Relaxed structures: amorphous Ge25Sb20Te41Se14

A learned potential made each cell by melting and quenching, and DFT then relaxed it at 0 K.

A cell of the glass, with its volume free (25 Ge, 20 Sb, 14 Se and 41 Te atoms), relaxed in r2SCAN+rVV10:
100
Lattice="14.7123 0 0 0 14.7123 0 0 0 14.7123" pbc="T T T"
Te 13.84 12.986 0.197
Sb 0.616 1.61 0.38
Te 7.479 9.233 0.523
Te 14.662 5.943 0.631
Ge 1.682 12.413 0.557
Sb 7.103 14.272 0.56
Sb 11.468 9.454 1.002
Te 10.757 2.024 1.119
Te 7.841 5.034 1.098
Ge 3.255 14.265 1.23
Te 9.407 12.9 1.735
Ge 5.643 3.757 1.966
Ge 12.294 5.088 2.013
Te 5.205 12.615 2.003
Te 2.211 10.429 2.123
Sb 14.667 8.504 2.161
Ge 4.138 7.6 2.419
Te 12.812 11.637 2.37
Sb 1.543 3.224 2.711
Sb 12.809 0.941 2.934
Ge 2.367 0.693 3.338
Te 6.91 1.728 3.303
Ge 9.465 2.134 3.394
Se 8.678 7.667 3.401
Te 1.794 6.942 3.663
Sb 8.309 11.022 3.689
Te 5.073 5.544 3.981
Te 12.787 6.9 4.134
Te 13.83 3.269 4.191
Se 9.96 4.37 4.196
Te 0.439 13.818 4.199
Te 5.244 9.516 4.549
Se 10.786 10.384 4.722
Te 10.753 0.338 4.771
Ge 10.538 7.982 4.837
Sb 6.902 7.371 5.337
Te 4.068 0.485 5.431
Te 7.76 13.131 5.542
Te 0.419 10.15 5.734
Sb 2.361 12.366 5.734
Ge 10.152 4.432 6.577
Se 6.298 4.041 6.724
Ge 2.483 8.455 6.724
Se 12.505 13.122 6.73
Te 2.55 4.329 6.812
Sb 5.711 11.493 6.915
Te 10.189 6.996 7.245
Ge 2.698 1.755 7.307
Sb 10.102 11.771 7.345
Te 12.095 3.041 7.607
Ge 13.623 11.288 7.642
Se 0.617 0.76 7.799
Te 7.714 9.704 7.921
Ge 8.243 3.801 7.999
Se 0.376 7.338 8.027
Ge 1.784 13.391 8.224
Se 5.086 7.147 8.286
Se 3.277 10.21 8.432
Se 11.855 9.853 8.473
Te 8.517 1.321 8.75
Sb 4.753 4.646 8.836
Sb 0.469 4.833 8.946
Se 5.976 13.224 9.09
Se 3.943 1.663 9.342
Ge 3.809 13.976 9.677
Ge 10.757 2.298 9.792
Te 0.172 12.064 9.757
Se 9.835 12.797 9.811
Ge 3.927 8.471 9.942
Te 8.541 5.542 9.959
Ge 14.509 8.537 10.188
Ge 7.844 10.97 10.437
Te 12.282 0.348 10.543
Ge 11.523 11.117 10.739
Te 13.077 6.339 10.902
Te 2.351 5.04 11.046
Ge 6.817 0.897 11.065
Sb 14.32 2.216 11.088
Ge 1.963 7.61 11.184
Te 9.715 9.184 11.511
Te 5.836 9.098 11.582
Sb 10.341 4.215 11.695
Te 0.784 14.589 12.127
Te 6.076 3.436 12.195
Ge 3.421 14.166 12.163
Se 8.802 0.405 12.438
Te 2.509 11.745 12.808
Te 6.694 12.631 12.921
Ge 13.04 6.941 13.478
Sb 8.478 2.808 13.566
Te 13.372 3.11 13.634
Te 13.396 9.53 13.638
Sb 6.799 6.59 13.673
Te 2.49 8.19 13.669
Ge 4.508 0.796 14.104
Te 2.906 2.881 14.06
Sb 5.093 10.601 14.068
Sb 9.482 10.877 14.068
Te 10.749 6.302 14.496
Sb 4.136 6.117 14.65

A cell of the glass, with its volume free (25 Ge, 20 Sb, 14 Se and 41 Te atoms), relaxed in r2SCAN+rVV10:
100
Lattice="14.639 0 0 0 14.639 0 0 0 14.639" pbc="T T T"
Se 4.246 1.063 0.101
Ge 8.052 4.67 0.15
Te 0.587 5.557 0.094
Se 5.373 4.974 0.547
Te 12.412 12.606 1.085
Ge 9.87 10.847 1.153
Se 1.046 9.614 1.281
Sb 7.776 8.699 1.451
Se 8.05 2.602 1.644
Ge 2.926 14.094 1.674
Ge 5.433 2.928 2.104
Ge 14.21 7.762 2.182
Se 2.439 3.553 2.255
Te 9.288 6.455 2.257
Sb 5.046 8.132 2.359
Te 4.542 10.932 2.45
Se 8.538 12.543 2.407
Te 13.554 1.751 2.613
Sb 10.497 14.29 2.615
Ge 1.507 1.362 2.652
Ge 0.392 4.611 3.339
Ge 13.171 11.956 3.506
Te 1.758 6.984 3.794
Ge 13.147 9.512 3.923
Te 4.497 14.57 3.909
Te 0.933 12.793 4.084
Se 8.133 0.487 4.421
Te 6.15 4.408 4.351
Ge 1.989 10.27 4.424
Ge 10.444 7.219 4.518
Se 10.785 9.571 4.546
Se 12.539 6.109 4.711
Te 6.644 8.498 4.739
Se 11.603 13.22 4.825
Ge 2.618 1.547 4.903
Sb 5.923 11.26 4.909
Te 10.947 2.559 5.226
Ge 13.394 1.452 5.275
Sb 3.52 4.149 5.561
Sb 6.398 1.708 5.824
Se 14.432 9.798 6.043
Te 0.206 3.701 6.083
Sb 3.994 7.729 6.464
Sb 8.697 13.324 6.504
Te 9.316 6.12 6.589
Sb 14.611 7.223 6.734
Te 3.73 10.684 6.688
Ge 11.757 4.722 6.755
Te 2.25 0.186 7.193
Se 8.102 9.88 7.203
Sb 14.171 13.799 7.157
Sb 10.278 0.86 7.69
Ge 10.795 8.414 7.79
Te 6.183 13.863 7.754
Te 8.245 2.81 7.881
Te 4.382 3.071 8.025
Te 11.578 11.462 8.055
Te 5.893 6.341 8.209
Ge 1.273 2.371 8.469
Se 12.892 7.345 8.739
Te 2.098 8.014 8.658
Ge 7.235 8.502 8.928
Te 13.49 1.168 9.098
Sb 8.963 11.761 9.107
Te 0.837 11.99 9.284
Ge 3.214 5.608 9.594
Sb 6.878 1.048 9.852
Ge 8.879 5.229 10.007
Te 11.371 4.412 10.138
Te 9.467 7.978 10.233
Te 5.69 10.044 10.298
Sb 13.172 10.703 10.28
Te 9.392 14.55 10.486
Te 0.569 4.832 10.66
Te 2.687 1.365 10.894
Sb 0.048 14.203 11.41
Te 5.671 13.422 11.901
Te 4.305 6.404 11.984
Te 12.231 12.746 11.984
Te 0.912 8.761 12.172
Sb 10.946 2.508 12.397
Te 7.814 3.149 12.392
Ge 14.225 6.487 12.527
Sb 11.536 6.663 12.614
Ge 6.534 9.784 12.746
Sb 1.554 3.282 12.872
Ge 3.47 14.445 12.855
Ge 4.705 3.949 13.055
Te 13.801 1.711 13.302
Te 8.492 11.596 13.352
Te 7.753 7.58 13.483
Te 4.181 10.455 13.688
Te 1.543 12.881 13.671
Ge 14.067 10.387 14.067
Se 10.327 0.465 14.277
Ge 8.08 1.139 14.315
Sb 2.708 7.915 14.275
Te 11.238 4.493 14.443
Te 12.002 8.696 14.595
Sb 6.637 13.46 14.629

A cell of the glass, with its volume free (25 Ge, 20 Sb, 14 Se and 41 Te atoms), relaxed in r2SCAN+rVV10:
100
Lattice="14.812 0 0 0 14.812 0 0 0 14.812" pbc="T T T"
Ge 14.706 9.043 0.057
Te 12.295 3.502 0.275
Te 5.103 7.662 0.294
Ge 7.39 9.339 0.308
Ge 11.983 14.113 0.551
Te 0.838 6.506 0.733
Te 7.651 4.76 0.811
Ge 9.499 6.736 0.802
Ge 11.95 6.258 1.384
Te 9.904 12.701 1.401
Sb 1.846 13.678 1.408
Se 6.201 11.387 1.622
Te 12.309 9.008 1.85
Se 8.542 8.403 2.322
Te 2.214 10.913 2.35
Ge 13.322 2.476 2.443
Se 13.273 0.06 2.465
Ge 9.656 1.17 2.593
Te 0.937 3.318 2.839
Ge 8.82 3.587 2.892
Sb 6.181 6.58 2.872
Sb 2.321 7.498 2.919
Se 3.567 0.007 3.034
Te 7.188 0.286 3.052
Te 3.763 5.171 3.66
Te 10.698 5.374 3.757
Sb 4.858 11.538 3.829
Te 14.689 6.927 4.29
Ge 12.069 3.219 4.457
Sb 13.634 9.917 4.496
Sb 1.539 0.558 4.62
Te 4.953 8.815 4.81
Te 7.24 4.301 4.901
Te 11.7 12.148 4.875
Sb 5.874 1.806 5.03
Te 7.785 11.501 5.092
Te 10.463 1.294 5.188
Ge 0.988 4.507 5.362
Te 11.195 8.666 5.37
Te 1.112 12.72 5.753
Sb 13.418 14.155 5.803
Se 8.384 7.591 6.308
Te 13.461 3.727 6.549
Te 2.661 2.113 6.696
Ge 6.824 9.475 6.676
Te 4.452 13.154 6.825
Ge 7.076 13.319 6.893
Sb 7.826 1.086 7.093
Sb 13.385 6.927 7.212
Sb 2.685 7.302 7.171
Sb 11.393 10.565 7.507
Te 14.124 9.848 7.653
Se 8.866 3.997 8.007
Te 4.903 5.874 8.195
Se 12.897 13.523 8.287
Ge 3.562 0.2 8.539
Sb 8.564 6.499 8.677
Ge 5.568 10.755 8.712
Te 0.754 5.852 8.752
Sb 0.431 14.643 8.775
Se 2.842 9.302 8.859
Se 7.897 12.171 8.856
Ge 11.284 6.564 9.046
Te 5.907 1.34 9.222
Te 10.369 0.743 9.657
Se 11.07 8.812 9.924
Te 14.271 2.043 10.257
Sb 9.195 3.22 10.491
Te 6.734 8.992 10.539
Ge 4.811 7.046 10.579
Ge 13.315 9.706 10.75
Ge 7.234 13.853 10.692
Ge 2.29 7.747 10.765
Te 0.798 12.587 10.845
Se 3.039 2.918 10.922
Te 4.715 12.612 10.874
Te 11.481 4.848 11.073
Se 11.703 11.603 11.168
Ge 12.32 0.75 11.473
Te 6.529 5.357 11.769
Ge 13.249 13.22 11.909
Sb 2.501 14.537 12.244
Sb 5.206 2.966 12.393
Se 0.369 5.087 12.511
Ge 5.825 10.715 12.458
Te 8.279 11.79 12.64
Te 1.976 9.62 12.766
Ge 1.675 3.2 12.912
Te 12.998 7.963 13.019
Te 9.115 7.769 13.245
Ge 2.487 6.341 13.404
Te 8.819 1.287 13.674
Ge 11.438 1.261 13.834
Te 0.524 1.029 13.903
Sb 11.006 9.813 13.959
Se 3.648 13.428 14.326
Te 13.751 12.371 14.357
Te 3.61 3.899 14.608
Sb 7.718 13.673 14.73
Sb 4.02 10.409 14.759

A cell of the glass, with its volume free (25 Ge, 20 Sb, 14 Se and 41 Te atoms), relaxed in r2SCAN+rVV10:
100
Lattice="14.7578 0 0 0 14.7578 0 0 0 14.7578" pbc="T T T"
Te 6.493 1.845 0.083
Sb 1.437 7.037 0.157
Se 13.702 8.935 0.216
Ge 3.787 10.963 0.643
Sb 5.796 4.953 0.713
Sb 1.163 0.061 0.959
Ge 5.627 7.685 0.992
Ge 11.507 8.59 1.041
Ge 1.957 3.465 1.288
Te 13.446 13.533 1.428
Se 10.582 10.724 1.543
Se 7.014 12.221 1.509
Ge 5.378 14.057 1.578
Te 11.885 2.767 1.951
Te 3.359 8.596 2.077
Te 0.427 5.497 2.31
Te 8.347 4.775 2.455
Sb 9.014 1.913 2.629
Te 7.466 8.41 2.747
Te 3.254 12.756 2.705
Te 4.243 4.781 3.118
Te 1.382 1.723 3.338
Te 11.349 7.509 3.443
Ge 6.552 10.842 3.398
Sb 12.731 0.561 3.507
Te 10.261 13.856 3.523
Te 0.161 10.168 3.631
Te 6.333 1.246 3.918
Ge 10.895 10.172 3.864
Ge 6.517 4.051 4.404
Ge 4.213 10.667 4.531
Sb 14.13 7.574 4.631
Ge 6.358 6.902 4.904
Ge 3.5 14.716 5.041
Te 8.655 11.054 5.096
Te 9.921 2.486 5.36
Sb 1.42 4.201 5.39
Sb 12.998 11.158 5.39
Te 0.959 14.019 5.947
Te 13.477 4.728 6.174
Te 2.12 6.892 6.21
Se 5.32 8.795 6.198
Ge 10.395 14.588 6.213
Te 8.775 7.084 6.341
Te 4.882 12.571 6.421
Ge 7.436 1.645 6.508
Te 12.622 8.727 6.831
Se 8.126 14.076 7.04
Ge 7.536 9.411 7.131
Se 5.25 5.088 7.421
Te 4.055 1.53 7.466
Te 1.404 10.313 7.622
Ge 2.485 12.698 7.574
Sb 1.365 2.409 7.74
Sb 10.869 3.967 8.03
Ge 14.618 6.343 8.321
Ge 9.226 11.354 8.509
Sb 7.474 5.814 8.59
Ge 3.569 6.504 8.59
Te 11.911 12.523 8.604
Te 12.301 1.738 8.937
Se 8.734 2.919 9.174
Sb 3.861 14.174 9.433
Te 1.73 4.594 9.536
Se 10.157 9.077 9.61
Ge 9.817 0.664 9.657
Te 6.68 8.234 9.824
Ge 14.401 13.803 9.891
Te 12.231 5.727 10.076
Sb 12.581 10.238 10.09
Ge 1.777 10.072 10.155
Te 7.985 12.257 10.708
Te 4.199 10.668 10.82
Te 1.879 0.736 10.874
Te 5.61 2.172 10.936
Te 1.081 7.762 11.029
Se 0.264 11.676 11.209
Sb 13.387 3.455 11.331
Sb 5.022 6.284 11.252
Ge 10.962 13.549 11.603
Sb 8.965 9.824 11.86
Se 13.293 14.483 12.002
Ge 9.635 1.663 12.081
Ge 7.486 2.875 12.627
Te 11.534 11.074 12.644
Te 7.461 5.539 12.668
Sb 12.88 7.708 12.691
Sb 3.918 8.536 12.732
Se 11.313 3.233 12.961
Sb 4.035 1.501 13.19
Sb 1.675 13.117 13.231
Te 4.58 13.447 13.542
Te 13.975 5.312 13.643
Te 3.322 5.128 13.745
Se 6.213 9.136 13.92
Te 10.27 7.244 13.99
Te 9.837 14.531 13.974
Se 0.356 2.171 14.362
Ge 12.386 1.195 14.451
Se 1.486 10.936 14.539

A cell of the glass, with its volume free (25 Ge, 20 Sb, 14 Se and 41 Te atoms), relaxed in r2SCAN+rVV10:
100
Lattice="14.6788 0 0 0 14.6788 0 0 0 14.6788" pbc="T T T"
Te 14.097 12.606 0.044
Ge 0.699 0.339 0.058
Ge 14.445 3.914 0.16
Sb 9.232 9.068 0.226
Te 6.401 13.554 0.418
Sb 3.964 0.632 0.542
Ge 9.357 2.172 0.529
Ge 2.188 3.119 0.471
Ge 13.036 9.653 0.697
Ge 4.471 7.37 0.812
Se 6.765 6.38 0.944
Te 11.209 0.38 1.022
Te 1.093 8.854 1.059
Ge 10.831 6.438 1.905
Sb 5.738 3.971 2.092
Te 2.995 5.129 2.076
Te 12.768 4.418 2.232
Te 2.931 12.429 2.151
Sb 9.505 13.085 2.338
Se 8.731 3.443 2.413
Ge 5.644 10.723 2.549
Ge 14.291 6.797 2.649
Sb 0.072 12.102 2.789
Te 12.207 8.537 3.137
Te 5.07 1.251 3.216
Te 8.349 10.123 3.217
Te 4.562 8.361 3.468
Ge 10.432 2.148 3.718
Sb 7.161 7.197 3.688
Sb 13.564 14.646 3.685
Te 0.907 2.46 3.793
Te 11.722 12.285 3.993
Te 8.741 0.35 4.855
Te 6.18 4.69 4.862
Se 0.448 6.594 4.954
Te 5.444 12.194 5.123
Sb 3.17 1.675 5.358
Ge 14.084 4.211 5.398
Sb 2.268 13.07 5.51
Se 10.711 6.061 5.605
Ge 10.118 3.657 5.738
Sb 3.292 4.699 5.838
Sb 7.843 10.826 5.914
Ge 13.191 7.954 6.043
Te 0.104 10.314 6.077
Se 14.639 14.273 6.101
Te 12.153 2.045 6.638
Te 6.909 8.12 6.593
Ge 10.514 14.54 6.863
Te 6.17 1.336 7.151
Sb 12.902 12.287 7.214
Te 10.816 9.636 7.328
Se 0.956 3.948 7.357
Ge 5.424 13.472 7.482
Sb 9.371 7.052 7.682
Te 3.076 8.127 7.704
Te 8.555 3.782 7.852
Se 4.441 4.831 8.226
Sb 2.913 13.052 8.374
Ge 9.15 1.287 8.548
Se 7.381 12.489 8.549
Te 2.185 1.113 8.603
Te 13.677 7.365 8.819
Sb 0.923 9.52 8.762
Sb 12.031 4.385 8.885
Sb 4.616 2.39 9.334
Ge 0.142 4.971 9.479
Te 14.329 13.113 9.611
Ge 2.836 6.402 9.77
Ge 10.483 10.206 9.888
Se 10.296 12.575 10.033
Te 11.328 1.973 10.279
Te 8.11 9.152 10.377
Ge 7.709 1.072 10.62
Se 4.337 11.147 10.561
Se 11.005 5.792 10.919
Se 5.56 0.01 10.989
Te 5.202 6.854 11.116
Sb 6.646 12.237 11.069
Te 7.415 3.675 11.15
Ge 0.899 2.172 11.466
Te 12.54 9.849 11.453
Sb 12.375 12.669 11.636
Ge 9.988 3.808 11.678
Te 1.71 8.722 11.789
Ge 4.301 9.144 11.947
Se 9.036 0.168 12.373
Te 2.069 14.585 12.446
Te 2.644 4.025 12.649
Te 8.005 7.677 12.717
Te 14.172 5.869 13.101
Te 13.515 1.902 13.416
Te 5.515 2.567 13.698
Ge 1.946 6.821 13.798
Se 10.348 3.986 13.997
Ge 7.55 0.961 14.116
Te 11.654 7.534 14.198
Te 5.171 10.11 14.344
Te 9.958 11.681 14.338
Sb 2.328 11.149 14.358

A cell of the glass, with its volume free (25 Ge, 20 Sb, 14 Se and 41 Te atoms), relaxed in r2SCAN+rVV10:
100
Lattice="14.7462 0 0 0 14.7462 0 0 0 14.7462" pbc="T T T"
Ge 7.694 0.009 0.02
Te 4.154 6.551 0.025
Ge 11.731 13.874 0.417
Te 5.959 10.159 0.456
Te 5.65 2.619 0.759
Ge 2.206 5.05 0.917
Ge 14.738 6.073 0.854
Te 13.132 11.55 0.92
Te 8.103 6.947 1.246
Sb 10.805 7.97 1.272
Se 13.472 0.875 1.386
Te 9.815 2.639 1.623
Se 13.148 4.491 1.73
Ge 5.191 12.499 1.71
Ge 0.61 13.725 1.743
Ge 7.56 1.241 2.249
Te 14.737 8.258 2.271
Te 2.689 11.508 2.317
Se 2.245 0.786 2.717
Te 9.527 10.046 2.699
Se 10.625 13.878 2.853
Se 2.811 4.498 3.129
Ge 12.633 0.312 3.542
Sb 11.84 11.434 3.524
Sb 0.63 3.057 3.594
Sb 12.157 5.867 3.703
Te 7.28 4.777 3.91
Te 6.85 11.989 3.914
Te 4.953 8.109 3.974
Ge 10.56 3.676 4.432
Sb 1.454 7.189 4.496
Se 4.892 1.879 4.638
Te 14.246 13.34 4.728
Ge 1.934 14.57 4.95
Se 12.469 2.067 5.087
Sb 4.715 13.586 5.224
Ge 6.921 2.766 5.524
Te 14.3 5.274 5.482
Se 8.729 1.239 5.637
Ge 5.864 6.243 5.575
Te 12.565 8.921 5.662
Sb 5.965 9.982 5.869
Se 1.292 2.077 6.062
Sb 0.507 9.464 6.157
Se 3.607 11.346 6.182
Te 10.305 12.388 6.315
Te 8.949 8.806 6.436
Ge 3.612 2.604 6.566
Te 3.687 5.213 6.81
Te 10.376 4.751 7.01
Ge 8.13 11.334 7.44
Ge 9.099 2.585 7.63
Sb 7.536 6.685 7.724
Ge 11.673 10.339 7.814
Te 6.033 14.216 7.781
Se 6.751 3.293 7.865
Te 13.894 11.96 8.075
Ge 3.919 0.967 8.475
Te 13.255 1.106 8.481
Te 2.011 13.916 8.521
Sb 0.659 7.848 8.608
Ge 4.115 12.134 8.592
Ge 11.65 13.617 8.795
Te 5.749 8.621 8.928
Te 13.272 5.035 9.563
Te 2.342 9.953 9.625
Sb 10.056 1.221 9.674
Te 9.796 7.424 10.011
Te 9.106 11.319 10.081
Sb 1.026 3.575 10.19
Te 13.278 8.744 10.263
Te 2.64 5.86 10.705
Ge 7.737 9.044 10.684
Te 3.929 1.976 10.808
Sb 14.505 11.291 10.81
Sb 7.413 0.94 10.887
Sb 11.063 3.888 10.914
Sb 14.114 0.461 11.041
Te 6.872 5.332 11.617
Ge 7.696 13.044 11.628
Se 5.281 12.628 11.748
Te 12.188 13.195 11.678
Sb 3.344 8.69 12.08
Sb 4.333 4.528 12.64
Ge 9.809 7.377 12.621
Ge 0.108 3.925 12.688
Te 12.653 2.397 12.801
Te 9.044 1.632 13.109
Se 14.266 6.188 13.247
Sb 7.188 7.723 13.215
Ge 4.48 10.904 13.253
Te 11.226 9.339 13.533
Te 1.083 9.495 13.545
Se 10.716 5.408 13.668
Te 1.297 13.827 13.76
Te 5.216 0.292 13.936
Te 8.797 12.507 13.951
Te 1.767 2.813 14.395
Ge 2.4 11.613 14.418
Sb 8.349 4.247 14.461
